Relaxed structures from a DFT study of an adatom of Se on free-standing monolayer 1T-ZrSe2

They can include metastable forms and reference structures, such as a clean host or a free molecule. Learned potentials proposed many of the starting structures, and made any amorphous part.

A slab (Se73Zr36, charge +2), relaxed in r2SCAN+rVV10:
109
Lattice="22.7573 0 0 -11.3786 19.7084 0 0 0 19" pbc="T T F"
Se -1.905 7.678 7.226
Se 1.906 7.678 7.227
Se -3.804 10.968 7.231
Se 0 10.983 7.222
Se 3.805 10.968 7.233
Se 9.499 14.134 7.224
Se 13.258 14.134 7.223
Se 5.736 1.147 7.312
Se 17.02 1.147 7.311
Se 0.001 4.388 7.259
Se 3.825 4.378 7.299
Se 18.932 4.378 7.297
Se 5.716 7.648 7.268
Se 9.494 7.615 7.307
Se 13.263 7.615 7.306
Se 17.041 7.648 7.266
Se 7.597 10.914 7.254
Se 11.378 10.881 7.265
Se 15.16 10.914 7.252
Se -5.704 14.259 7.26
Se -1.903 14.271 7.256
Se 1.903 14.271 7.257
Se 5.704 14.259 7.262
Se -3.815 17.563 7.34
Se 0 17.558 7.332
Se 3.815 17.563 7.341
Se 1.807 1.062 7.438
Se 9.47 1.096 7.386
Se 13.287 1.096 7.386
Se 20.951 1.061 7.437
Se 11.378 4.344 7.377
Se 7.601 4.356 7.357
Se 15.155 4.355 7.355
Se -7.662 17.569 7.378
Se 7.662 17.569 7.378
Se 11.378 17.631 7.481
Zr 9.518 16.218 8.742
Zr 13.237 16.218 8.742
Zr 3.919 0.144 8.778
Zr 18.838 0.145 8.777
Zr -1.917 3.374 8.843
Zr 1.917 3.375 8.845
Zr -3.785 6.613 8.809
Zr 0 6.618 8.792
Zr 3.785 6.613 8.811
Zr -5.675 9.846 8.801
Zr 5.675 9.845 8.804
Zr -1.893 9.882 8.779
Zr 1.892 9.882 8.78
Zr -7.546 13.077 8.817
Zr -3.787 13.147 8.806
Zr 3.787 13.147 8.807
Zr 7.545 13.076 8.819
Zr 0 13.151 8.813
Zr 11.378 0 8.938
Zr 11.379 6.549 8.918
Zr 7.594 6.579 8.885
Zr 15.163 6.58 8.882
Zr 9.471 9.805 8.852
Zr 13.286 9.805 8.85
Zr 11.378 12.998 8.859
Zr -5.714 16.414 8.863
Zr -1.904 16.412 8.852
Zr 1.902 16.412 8.853
Zr 5.712 16.414 8.864
Zr 9.489 3.29 8.968
Zr 13.268 3.29 8.968
Zr 5.719 3.363 8.958
Zr 17.038 3.364 8.956
Zr -3.746 19.697 8.974
Zr 3.746 19.697 8.974
Zr 0 0.144 9.154
Se 3.778 2.207 10.443
Se 18.979 2.207 10.441
Se -1.889 5.539 10.394
Se 1.888 5.539 10.396
Se -3.775 8.787 10.372
Se 0 8.793 10.353
Se 3.774 8.787 10.374
Se 7.561 8.772 10.419
Se 11.379 8.761 10.436
Se 15.196 8.772 10.417
Se -5.675 12.036 10.383
Se 5.674 12.036 10.385
Se 9.465 12.008 10.403
Se 13.293 12.008 10.402
Se -1.898 12.053 10.367
Se 1.897 12.054 10.368
Se 11.379 15.233 10.391
Se -7.61 15.266 10.386
Se -3.813 15.319 10.408
Se 0 15.321 10.408
Se 3.813 15.319 10.409
Se 7.611 15.267 10.387
Se -5.78 18.628 10.446
Se 5.781 18.628 10.446
Se 7.569 2.195 10.509
Se 11.379 2.176 10.521
Se 15.188 2.196 10.508
Se -0.001 2.405 10.494
Se 5.657 5.529 10.455
Se 9.469 5.495 10.489
Se 13.289 5.496 10.488
Se 17.1 5.529 10.452
Se -1.904 18.582 10.496
Se 1.904 18.582 10.496
Se -9.375 18.355 10.614
Se 9.377 18.356 10.616
Se 11.38 18.88 11.778

A slab (Se73Zr36, charge +2), relaxed in r2SCAN+rVV10:
109
Lattice="22.7573 0 0 -11.3786 19.7084 0 0 0 19" pbc="T T F"
Se 9.459 1.088 7.229
Se 13.259 1.088 7.222
Se 3.869 4.435 7.225
Se 1.991 7.69 7.221
Se 3.828 10.947 7.246
Se -1.926 14.203 7.249
Se 1.886 14.207 7.224
Se -0.03 17.495 7.216
Se 3.786 17.497 7.221
Se 5.658 1.088 7.262
Se 17.062 1.083 7.256
Se 7.608 4.398 7.251
Se 11.378 4.402 7.263
Se 15.157 4.399 7.295
Se 5.747 7.689 7.261
Se 9.518 7.691 7.301
Se 13.287 7.682 7.35
Se 16.999 7.671 7.306
Se -3.82 10.9 7.334
Se -0.015 10.914 7.255
Se 7.633 10.955 7.3
Se -5.724 14.208 7.327
Se 5.716 14.212 7.261
Se 11.357 17.446 7.312
Se -7.636 17.51 7.34
Se -3.83 17.499 7.253
Se 7.604 17.485 7.297
Se 1.814 1.128 7.384
Se 20.847 1.184 7.443
Se 19.04 4.311 7.439
Se -1.902 7.562 7.379
Se 15.175 10.932 7.379
Se 11.408 10.959 7.37
Se 9.511 14.226 7.352
Se 13.267 14.238 7.382
Se -0.096 4.314 7.483
Zr 2.056 3.412 8.747
Zr 0.197 6.633 8.74
Zr 13.242 3.248 8.806
Zr 5.765 3.273 8.82
Zr 9.498 3.269 8.799
Zr 16.981 3.25 8.842
Zr 7.633 6.578 8.847
Zr 18.772 6.601 8.776
Zr 1.931 9.914 8.814
Zr 5.726 9.881 8.844
Zr -3.78 13.132 8.846
Zr -0.01 13.133 8.798
Zr 3.793 13.15 8.794
Zr -1.907 16.41 8.806
Zr 1.87 16.407 8.773
Zr 5.648 16.403 8.806
Zr 11.316 19.517 8.783
Zr 7.519 19.642 8.844
Zr -3.797 19.692 8.804
Zr -0.022 19.683 8.776
Zr 3.751 19.677 8.789
Zr 3.789 0.019 8.867
Zr 3.914 6.632 8.857
Zr 11.364 6.565 8.877
Zr -1.876 9.832 8.859
Zr 9.499 9.857 8.911
Zr 7.581 13.118 8.876
Zr 15.172 13.132 8.932
Zr -5.683 16.429 8.851
Zr 15.085 6.549 8.951
Zr -5.704 9.894 8.965
Zr 13.266 9.851 8.961
Zr 11.377 13.123 8.962
Zr -9.449 16.381 8.972
Zr 9.427 16.351 8.955
Zr 20.737 3.208 9.16
Se 1.867 18.587 10.348
Se 15.118 2.142 10.392
Se 3.836 2.234 10.39
Se 7.601 2.173 10.383
Se 11.363 2.152 10.37
Se 9.484 5.44 10.414
Se 13.243 5.413 10.449
Se 17.058 5.447 10.439
Se 1.982 5.518 10.392
Se 5.73 5.472 10.401
Se -3.763 8.668 10.441
Se 0.065 8.762 10.383
Se 3.816 8.787 10.398
Se 7.584 8.752 10.43
Se -1.878 12.025 10.401
Se 1.895 12.054 10.377
Se 5.665 12.051 10.411
Se -3.784 15.324 10.402
Se -0.008 15.315 10.36
Se 3.758 15.321 10.367
Se 7.521 15.32 10.45
Se -5.688 18.626 10.408
Se -1.904 18.6 10.363
Se 5.627 18.579 10.392
Se 9.458 18.608 10.443
Se -9.54 18.675 10.448
Se 18.776 2.075 10.494
Se 11.367 8.73 10.482
Se 15.174 8.736 10.501
Se -5.659 12.046 10.489
Se 9.456 12.037 10.482
Se 13.286 12.042 10.515
Se -7.562 15.341 10.493
Se 11.365 15.33 10.506
Se 0.275 2.222 10.622
Se -1.723 5.687 10.618
Se -1.183 3.692 11.784

A slab (Se73Zr36, charge +2), relaxed in r2SCAN+rVV10:
109
Lattice="22.7573 0 0 -11.3786 19.7084 0 0 0 19" pbc="T T F"
Se 13.264 1.093 7.546
Se 15.061 4.46 7.519
Se 5.698 1.118 7.622
Se 9.485 1.117 7.568
Se 17.04 1.097 7.552
Se 11.326 4.431 7.589
Se 18.901 4.441 7.574
Se 13.23 7.714 7.628
Se 17.084 7.668 7.644
Se 15.172 10.928 7.645
Se 9.486 14.133 7.628
Se -5.673 14.208 7.602
Se -1.864 14.186 7.614
Se 1.923 14.198 7.649
Se -7.59 17.516 7.612
Se -3.778 17.496 7.572
Se 0.025 17.49 7.573
Se 3.827 17.497 7.614
Se 3.848 4.422 7.727
Se 7.592 4.433 7.66
Se 9.448 7.709 7.703
Se -3.763 10.913 7.657
Se 0.026 10.901 7.698
Se 3.801 10.922 7.741
Se 11.348 10.963 7.706
Se 5.724 14.216 7.718
Se 13.263 14.205 7.663
Se 7.655 17.584 7.731
Se 1.877 1.136 7.792
Se -1.858 7.609 7.754
Se 1.887 7.612 7.792
Se 5.682 7.688 7.754
Se 7.585 10.97 7.756
Se 20.95 1.079 7.855
Se 0.006 4.263 7.92
Se 11.35 17.702 7.867
Zr 16.903 3.34 9.033
Zr 15.088 -0.001 9.145
Zr 13.209 3.301 9.113
Zr 9.51 16.19 9.054
Zr -1.883 16.406 9.133
Zr -3.76 19.685 9.124
Zr -0.021 19.694 9.105
Zr 18.826 0.094 9.179
Zr 5.792 3.301 9.23
Zr 9.499 3.287 9.18
Zr 20.594 3.37 9.155
Zr 11.357 6.589 9.219
Zr 15.126 6.604 9.178
Zr 13.284 9.842 9.232
Zr -5.709 9.903 9.208
Zr -3.766 13.12 9.187
Zr 0.003 13.132 9.23
Zr -7.569 13.171 9.184
Zr -9.486 16.441 9.199
Zr -5.657 16.384 9.156
Zr 1.898 16.411 9.168
Zr 5.692 16.444 9.224
Zr -7.485 19.652 9.189
Zr 2.091 3.339 9.283
Zr 7.61 6.592 9.305
Zr 18.891 6.656 9.276
Zr -1.881 9.838 9.255
Zr 5.688 9.849 9.323
Zr 1.891 9.858 9.3
Zr 9.489 9.862 9.324
Zr 11.449 13.077 9.306
Zr 3.781 13.152 9.252
Zr 0.004 6.548 9.392
Zr 3.825 6.618 9.369
Zr 7.539 13.091 9.354
Zr 0.133 0.16 9.528
Se 11.383 2.165 10.706
Se 15.105 2.212 10.666
Se 18.643 2.281 10.728
Se 13.265 5.453 10.729
Se 16.982 5.46 10.719
Se -3.766 15.331 10.726
Se 0.007 15.346 10.743
Se -5.616 18.582 10.735
Se -1.872 18.6 10.698
Se 1.881 18.625 10.715
Se 3.952 2.133 10.845
Se 7.639 2.144 10.752
Se 9.514 5.448 10.798
Se 11.408 8.746 10.823
Se -3.808 8.76 10.827
Se 15.169 8.761 10.778
Se -5.666 12.046 10.768
Se -1.896 12.052 10.791
Se 1.893 12.062 10.829
Se 13.325 12.054 10.816
Se -7.534 15.311 10.751
Se 3.795 15.366 10.784
Se 7.67 15.422 10.788
Se 11.345 15.365 10.772
Se -9.302 18.487 10.843
Se 5.654 18.655 10.761
Se -1.971 5.381 10.865
Se 5.737 5.444 10.852
Se 1.939 5.467 10.915
Se -0.017 8.764 10.885
Se 3.799 8.784 10.907
Se 7.595 8.76 10.882
Se 5.674 12.077 10.887
Se 9.504 12.057 10.867
Se 9.454 19.187 11.22
Se 21.492 1.836 11.476
Se 1.125 1.867 11.481

A slab (Se73Zr36, charge +2, net moment 2 μB), relaxed in r2SCAN+rVV10:
109
Lattice="22.7573 0 0 -11.3786 19.7084 0 0 0 19" pbc="T T F"
Se 5.664 1.104 7.19
Se 9.481 1.101 7.165
Se 13.291 1.101 7.197
Se 3.812 4.436 7.231
Se 7.593 4.4 7.196
Se 11.39 4.393 7.205
Se 5.682 7.669 7.245
Se 9.49 7.674 7.227
Se -3.799 10.916 7.242
Se -0.015 10.925 7.226
Se 3.794 10.94 7.226
Se 7.592 10.946 7.233
Se 11.383 10.945 7.247
Se 15.172 10.931 7.245
Se -5.705 14.217 7.201
Se -1.906 14.217 7.18
Se 1.893 14.222 7.188
Se 5.694 14.227 7.221
Se 13.258 14.23 7.234
Se -7.62 17.522 7.216
Se -3.808 17.514 7.161
Se -0.003 17.513 7.164
Se 3.798 17.525 7.203
Se 11.336 17.473 7.233
Se 1.818 1.137 7.337
Se 17.093 1.111 7.28
Se 15.198 4.384 7.277
Se -1.905 7.613 7.324
Se 17.072 7.642 7.298
Se 1.9 7.653 7.28
Se 13.296 7.659 7.257
Se 9.478 14.232 7.255
Se 7.59 17.528 7.275
Se 20.857 1.227 7.489
Se -0.119 4.301 7.526
Se 19.076 4.316 7.502
Zr 9.504 3.282 8.742
Zr -5.686 16.429 8.739
Zr -1.901 16.421 8.727
Zr 1.881 16.421 8.742
Zr -3.793 19.699 8.722
Zr -0.01 19.702 8.729
Zr 3.788 0.004 8.784
Zr 5.755 3.278 8.768
Zr 13.272 3.274 8.781
Zr 2.036 3.39 8.781
Zr 7.606 6.578 8.794
Zr 11.376 6.568 8.796
Zr -5.692 9.859 8.841
Zr -1.905 9.863 8.829
Zr 1.892 9.886 8.799
Zr 5.7 9.873 8.801
Zr 9.487 9.85 8.813
Zr 13.268 9.852 8.823
Zr -3.797 13.144 8.762
Zr -0.011 13.144 8.756
Zr 3.782 13.147 8.767
Zr 7.571 13.12 8.803
Zr 11.371 13.122 8.824
Zr 15.177 13.119 8.787
Zr 5.66 16.419 8.781
Zr 13.303 16.37 8.818
Zr 11.327 19.532 8.76
Zr 3.773 19.702 8.789
Zr 17.038 3.283 8.886
Zr 0.049 6.613 8.858
Zr 3.844 6.629 8.875
Zr 15.139 6.567 8.875
Zr 18.908 6.572 8.878
Zr 9.432 16.361 8.87
Zr 7.552 19.682 8.874
Zr 20.835 3.255 9.314
Se 7.601 2.169 10.32
Se 11.353 2.166 10.323
Se 9.483 5.452 10.346
Se -1.901 12.074 10.35
Se 1.881 12.069 10.348
Se -3.794 15.341 10.311
Se -0.019 15.338 10.311
Se 3.756 15.326 10.337
Se -5.676 18.61 10.316
Se -1.908 18.609 10.295
Se 1.86 18.599 10.321
Se 3.865 2.193 10.355
Se 15.1 2.158 10.392
Se 13.24 5.449 10.384
Se 1.941 5.485 10.429
Se 5.726 5.462 10.367
Se 11.371 8.749 10.377
Se -3.803 8.801 10.422
Se 0.018 8.815 10.406
Se 3.798 8.797 10.393
Se 7.586 8.757 10.368
Se 15.159 8.772 10.405
Se 9.47 12.037 10.379
Se 13.283 12.046 10.376
Se -5.687 12.073 10.367
Se 5.669 12.051 10.364
Se -7.567 15.335 10.354
Se 7.54 15.308 10.39
Se 11.386 15.31 10.386
Se -9.485 18.601 10.365
Se 5.629 18.572 10.39
Se 9.484 18.568 10.426
Se 18.765 2.073 10.543
Se 17.026 5.481 10.456
Se -1.891 5.749 10.598
Se 0.373 2.003 10.651
Se -1.084 3.381 11.839

A slab (Se73Zr36), relaxed in r2SCAN+rVV10:
109
Lattice="22.7573 0 0 -11.3786 19.7084 0 0 0 19" pbc="T T F"
Se 11.378 4.393 7.439
Se 9.468 1.081 7.452
Se 13.288 1.081 7.451
Se 7.594 4.392 7.489
Se 15.162 4.393 7.483
Se 9.472 7.69 7.479
Se 13.282 7.691 7.476
Se 17.099 7.66 7.546
Se -3.777 10.93 7.534
Se 0.001 10.907 7.546
Se 3.778 10.929 7.538
Se 7.576 10.97 7.524
Se 11.378 10.993 7.516
Se 15.179 10.971 7.52
Se -5.7 14.246 7.541
Se -1.898 14.204 7.496
Se 1.9 14.203 7.497
Se 5.7 14.245 7.543
Se -3.821 17.495 7.509
Se 0.001 17.489 7.455
Se 3.823 17.494 7.509
Se 5.634 1.071 7.581
Se 17.123 1.07 7.576
Se 18.953 4.373 7.647
Se -1.862 7.6 7.649
Se 5.656 7.658 7.553
Se 9.487 14.291 7.6
Se 13.27 14.291 7.599
Se 7.621 17.556 7.649
Se 3.802 4.371 7.659
Se 1.864 7.599 7.653
Se -7.62 17.558 7.651
Se 0.004 4.244 7.938
Se 11.38 17.731 7.898
Se 1.758 1.081 7.964
Se 21 1.078 7.957
Zr 9.505 3.283 9.011
Zr 13.249 3.283 9.009
Zr 11.379 6.585 9.019
Zr -1.896 16.411 9.035
Zr 1.898 16.412 9.036
Zr 0.002 19.692 8.994
Zr 3.775 19.691 9.048
Zr 5.775 3.285 9.106
Zr 16.977 3.287 9.097
Zr 7.61 6.587 9.071
Zr 15.148 6.588 9.066
Zr -1.894 9.85 9.125
Zr 1.895 9.849 9.127
Zr 5.709 9.879 9.089
Zr 9.485 9.872 9.063
Zr 13.271 9.871 9.061
Zr 17.047 9.881 9.084
Zr -3.792 13.133 9.083
Zr 0.001 13.135 9.076
Zr 3.794 13.133 9.086
Zr 11.378 13.149 9.13
Zr -7.598 13.167 9.118
Zr 7.597 13.168 9.12
Zr -5.691 16.406 9.141
Zr 5.693 16.408 9.142
Zr -3.77 19.69 9.051
Zr 3.835 6.619 9.216
Zr 18.924 6.622 9.207
Zr 9.522 16.456 9.236
Zr 13.236 16.455 9.235
Zr 2.08 3.331 9.329
Zr 20.672 3.333 9.312
Zr 0 6.562 9.319
Zr -7.548 19.677 9.265
Zr 7.555 19.679 9.261
Zr 0.003 0.191 9.878
Se 7.68 2.171 10.628
Se 11.381 2.17 10.574
Se 15.082 2.172 10.624
Se 9.513 5.465 10.596
Se 13.246 5.466 10.593
Se 11.379 8.749 10.611
Se 7.608 8.766 10.64
Se 15.15 8.765 10.636
Se -3.75 15.318 10.65
Se 0 15.33 10.614
Se -1.863 18.601 10.597
Se 1.864 18.602 10.596
Se 5.775 5.485 10.685
Se 16.982 5.484 10.677
Se -3.818 8.806 10.709
Se 3.817 8.807 10.714
Se -5.676 12.038 10.66
Se 5.676 12.039 10.663
Se 9.479 12.024 10.669
Se 13.279 12.024 10.667
Se -1.893 12.058 10.658
Se 1.892 12.058 10.66
Se -7.53 15.283 10.728
Se 3.751 15.319 10.651
Se 7.531 15.285 10.729
Se -5.581 18.585 10.72
Se 5.582 18.588 10.718
Se 4.07 2.177 10.821
Se 18.696 2.181 10.811
Se -1.972 5.555 10.841
Se 1.967 5.558 10.849
Se -0.001 8.823 10.755
Se 11.379 15.278 10.779
Se 9.312 18.483 10.949
Se -9.312 18.48 10.951
Se -1.177 2.044 11.549
Se 1.188 2.037 11.561

A slab (Se73Zr36), relaxed in r2SCAN+rVV10:
109
Lattice="22.7573 0 0 -11.3786 19.7084 0 0 0 19" pbc="T T F"
Se 5.661 1.082 7.137
Se 9.473 1.098 7.076
Se 13.277 1.117 7.096
Se 3.768 4.363 7.136
Se 7.575 4.374 7.086
Se 11.392 4.393 7.1
Se -1.892 7.647 7.142
Se 1.875 7.643 7.106
Se 5.687 7.657 7.076
Se 9.5 7.67 7.1
Se 13.29 7.674 7.135
Se -3.796 10.948 7.112
Se -0.009 10.94 7.078
Se 3.792 10.944 7.063
Se 7.605 10.941 7.097
Se -5.704 14.247 7.142
Se -1.909 14.232 7.077
Se 1.899 14.236 7.055
Se 5.714 14.255 7.106
Se -3.822 17.512 7.106
Se -0.005 17.521 7.062
Se 3.823 17.531 7.105
Se 17.053 1.161 7.161
Se -0.026 4.347 7.212
Se 15.201 4.389 7.163
Se 18.992 4.355 7.238
Se 17.077 7.659 7.154
Se 11.401 10.971 7.164
Se 15.171 10.961 7.154
Se 9.531 14.188 7.161
Se 13.266 14.271 7.238
Se -7.627 17.513 7.212
Se 7.667 17.566 7.299
Se 1.737 1.004 7.44
Se 20.993 1.017 7.501
Se 11.377 17.674 7.501
Zr 11.357 0.003 8.628
Zr 9.477 3.284 8.64
Zr 7.582 6.568 8.641
Zr 5.68 9.834 8.629
Zr 1.9 9.856 8.639
Zr -0.001 13.138 8.627
Zr 3.788 13.14 8.62
Zr -1.894 16.427 8.639
Zr 1.893 16.42 8.62
Zr 7.573 -0.001 8.663
Zr 18.839 0.133 8.728
Zr 5.695 3.289 8.685
Zr 13.26 3.292 8.686
Zr -3.771 6.584 8.723
Zr 0.019 6.571 8.732
Zr 3.784 6.56 8.664
Zr 11.371 6.566 8.684
Zr 15.166 6.589 8.715
Zr 9.481 9.839 8.687
Zr 13.289 9.841 8.715
Zr -5.674 9.863 8.692
Zr -1.888 9.857 8.673
Zr -3.786 13.145 8.672
Zr 7.555 13.094 8.69
Zr -7.561 13.152 8.724
Zr 9.535 16.248 8.727
Zr -5.679 16.441 8.732
Zr 5.691 16.425 8.723
Zr 3.739 19.704 8.69
Zr 3.783 0.021 8.758
Zr 1.907 3.267 8.756
Zr 17.041 3.349 8.805
Zr 11.422 13.085 8.806
Zr -1.879 3.301 8.86
Zr -9.459 16.433 8.859
Zr 11.329 19.68 9.445
Se 7.607 2.195 10.226
Se 11.36 2.181 10.217
Se 5.703 5.492 10.226
Se 9.471 5.469 10.219
Se 7.568 8.748 10.218
Se 0.017 8.798 10.243
Se 3.797 8.779 10.209
Se 5.654 12.023 10.215
Se -1.873 12.058 10.222
Se 1.898 12.052 10.193
Se -3.751 15.325 10.242
Se 0.008 15.328 10.192
Se 3.757 15.309 10.216
Se -1.878 18.608 10.209
Se 1.859 18.595 10.214
Se 3.853 2.226 10.311
Se 15.122 2.187 10.276
Se 1.935 5.543 10.289
Se 13.261 5.477 10.257
Se 17.062 5.52 10.319
Se -1.894 5.555 10.342
Se 11.373 8.746 10.257
Se -3.776 8.792 10.266
Se 15.185 8.768 10.28
Se -5.654 12.043 10.266
Se 9.453 12.003 10.277
Se 13.311 12.017 10.32
Se 7.532 15.238 10.281
Se -7.516 15.292 10.342
Se -5.612 18.614 10.289
Se 5.582 18.613 10.281
Se 18.916 2.201 10.393
Se 11.364 15.282 10.393
Se 0.063 2.465 10.502
Se 9.049 18.364 10.475
Se -9.215 18.531 10.502
Se 10.595 19.26 11.945

A slab (Se73Zr36, charge +1, net moment 1 μB), relaxed in r2SCAN+rVV10:
109
Lattice="22.7573 0 0 -11.3786 19.7084 0 0 0 19" pbc="T T F"
Se 5.693 7.649 7.228
Se -1.891 7.658 7.222
Se 1.895 7.65 7.223
Se 9.487 7.653 7.248
Se 13.268 7.659 7.248
Se 17.061 7.66 7.234
Se 3.799 10.947 7.195
Se 7.599 10.931 7.226
Se 15.161 10.949 7.239
Se -3.797 10.956 7.203
Se 0 10.954 7.189
Se -1.902 14.248 7.197
Se 1.903 14.247 7.187
Se 5.71 14.247 7.221
Se -5.703 14.254 7.236
Se -0.002 17.538 7.219
Se 3.816 17.544 7.241
Se 5.674 1.106 7.3
Se 9.468 1.101 7.258
Se 13.283 1.108 7.255
Se 17.044 1.151 7.251
Se 0.002 4.358 7.292
Se 3.783 4.358 7.291
Se 7.572 4.366 7.271
Se 11.375 4.376 7.262
Se 15.173 4.38 7.271
Se 18.966 4.37 7.288
Se 11.382 10.952 7.266
Se 9.514 14.181 7.254
Se 13.258 14.226 7.291
Se -7.626 17.546 7.324
Se -3.816 17.538 7.252
Se 7.657 17.56 7.355
Se 1.783 1.037 7.499
Se 20.971 1.037 7.488
Se 11.366 17.648 7.527
Zr 11.359 0.004 8.802
Zr 18.84 0.133 8.767
Zr 9.483 3.289 8.834
Zr 13.262 3.295 8.84
Zr -3.782 6.598 8.794
Zr 0.004 6.588 8.812
Zr 3.785 6.578 8.803
Zr 7.586 6.569 8.812
Zr 11.372 6.563 8.829
Zr 15.162 6.589 8.814
Zr 5.676 9.835 8.77
Zr 9.477 9.828 8.819
Zr 13.286 9.833 8.816
Zr -5.678 9.859 8.776
Zr -1.892 9.867 8.762
Zr 1.895 9.863 8.757
Zr -7.555 13.127 8.811
Zr -3.785 13.144 8.769
Zr -0.001 13.142 8.752
Zr 3.784 13.14 8.751
Zr 7.545 13.084 8.803
Zr 9.502 16.248 8.795
Zr -5.681 16.425 8.836
Zr -1.893 16.421 8.773
Zr 1.898 16.415 8.76
Zr 5.693 16.421 8.814
Zr -3.785 19.704 8.85
Zr 3.733 19.705 8.845
Zr 3.826 0.048 8.862
Zr -1.903 3.329 8.878
Zr 1.91 3.313 8.893
Zr 5.702 3.312 8.884
Zr 17.038 3.357 8.887
Zr 11.402 13.06 8.898
Zr 13.284 16.355 8.856
Zr -0.011 0.039 9.299
Se -3.781 8.788 10.349
Se 0.002 8.794 10.342
Se 3.783 8.785 10.347
Se 5.66 12.034 10.348
Se -1.885 12.055 10.328
Se 1.895 12.054 10.32
Se 0.007 15.325 10.328
Se 3.781 15.319 10.341
Se 7.6 2.189 10.412
Se 11.374 2.179 10.389
Se 15.152 2.193 10.403
Se 18.929 2.207 10.435
Se -1.905 5.539 10.402
Se 1.902 5.541 10.408
Se 5.686 5.509 10.398
Se 9.477 5.48 10.39
Se 13.277 5.486 10.391
Se 17.073 5.522 10.403
Se 7.567 8.762 10.368
Se 11.38 8.754 10.384
Se 15.189 8.77 10.374
Se -5.661 12.04 10.357
Se 9.457 12.014 10.392
Se 13.307 12.018 10.407
Se -7.55 15.284 10.409
Se -3.769 15.318 10.358
Se 7.555 15.262 10.379
Se 11.37 15.29 10.441
Se -5.659 18.601 10.421
Se -1.879 18.595 10.377
Se 1.887 18.592 10.373
Se 5.684 18.624 10.382
Se 3.818 2.213 10.456
Se -0.003 2.409 10.546
Se -9.241 18.473 10.593
Se 9.128 18.386 10.653
Se 11.08 18.941 11.813

A slab (Se73Zr36, charge +1, net moment 1 μB), relaxed in r2SCAN+rVV10:
109
Lattice="22.7573 0 0 -11.3786 19.7084 0 0 0 19" pbc="T T F"
Se 9.471 1.078 7.445
Se 13.291 1.079 7.448
Se 11.381 4.396 7.431
Se 7.594 4.393 7.478
Se 15.166 4.393 7.479
Se 5.657 7.659 7.543
Se 9.475 7.696 7.475
Se 13.285 7.696 7.475
Se 17.102 7.66 7.544
Se -3.774 10.931 7.539
Se 3.777 10.932 7.54
Se 7.579 10.972 7.526
Se 11.38 11 7.527
Se 15.181 10.971 7.526
Se -5.699 14.245 7.548
Se -1.896 14.203 7.502
Se 1.9 14.204 7.503
Se -3.82 17.491 7.51
Se 0.003 17.486 7.458
Se 3.825 17.491 7.514
Se 5.631 1.066 7.58
Se 17.13 1.065 7.584
Se 18.959 4.367 7.65
Se -1.859 7.602 7.649
Se 1.861 7.603 7.649
Se 0.001 10.908 7.55
Se 5.702 14.247 7.551
Se 9.491 14.294 7.617
Se 13.269 14.293 7.616
Se 3.799 4.365 7.651
Se -7.625 17.555 7.663
Se 7.628 17.556 7.667
Se 0.001 4.24 7.938
Se 11.38 17.726 7.92
Se 1.753 1.074 7.972
Se 21.006 1.073 7.972
Zr 9.506 3.283 8.998
Zr 13.249 3.284 9
Zr 11.38 6.585 9.014
Zr -1.895 16.41 9.04
Zr 1.899 16.411 9.043
Zr -3.771 19.69 9.045
Zr 0.002 19.692 8.99
Zr 3.776 19.691 9.05
Zr 5.777 3.285 9.097
Zr 16.977 3.287 9.099
Zr 7.612 6.586 9.062
Zr 15.148 6.587 9.063
Zr -1.892 9.847 9.133
Zr 1.894 9.845 9.132
Zr 5.71 9.881 9.087
Zr 9.487 9.87 9.069
Zr 13.273 9.87 9.069
Zr 17.049 9.881 9.088
Zr -3.791 13.13 9.089
Zr 0.002 13.133 9.083
Zr 3.794 13.13 9.091
Zr 11.38 13.146 9.15
Zr -7.597 13.167 9.126
Zr 7.599 13.167 9.128
Zr -5.689 16.406 9.146
Zr 3.837 6.621 9.2
Zr 18.924 6.62 9.201
Zr 5.692 16.406 9.151
Zr 2.081 3.333 9.331
Zr 20.672 3.331 9.325
Zr 0 6.553 9.318
Zr 9.522 16.453 9.264
Zr 13.239 16.454 9.261
Zr -7.549 19.677 9.276
Zr 7.555 19.678 9.281
Zr 0.005 0.185 9.896
Se 7.684 2.172 10.622
Se 11.38 2.172 10.569
Se 15.078 2.174 10.625
Se 9.513 5.462 10.589
Se 13.246 5.463 10.59
Se 11.38 8.743 10.615
Se 7.607 8.76 10.639
Se 15.153 8.761 10.64
Se 0.001 15.329 10.623
Se -1.861 18.604 10.598
Se 1.863 18.604 10.601
Se 5.777 5.485 10.676
Se 16.982 5.485 10.677
Se -3.816 8.797 10.713
Se 3.819 8.797 10.712
Se -5.67 12.033 10.669
Se 5.674 12.031 10.67
Se 9.477 12.019 10.682
Se 13.284 12.02 10.681
Se -1.891 12.056 10.667
Se 1.894 12.055 10.668
Se -7.52 15.277 10.741
Se -3.747 15.317 10.658
Se 3.75 15.316 10.661
Se 7.525 15.277 10.744
Se -5.572 18.586 10.724
Se 5.576 18.587 10.729
Se 4.074 2.182 10.818
Se 18.693 2.186 10.819
Se -1.97 5.554 10.845
Se 1.972 5.555 10.846
Se 0.002 8.819 10.758
Se 11.381 15.275 10.803
Se -9.302 18.479 10.97
Se 9.31 18.481 10.972
Se -1.172 2.042 11.569
Se 1.188 2.038 11.569
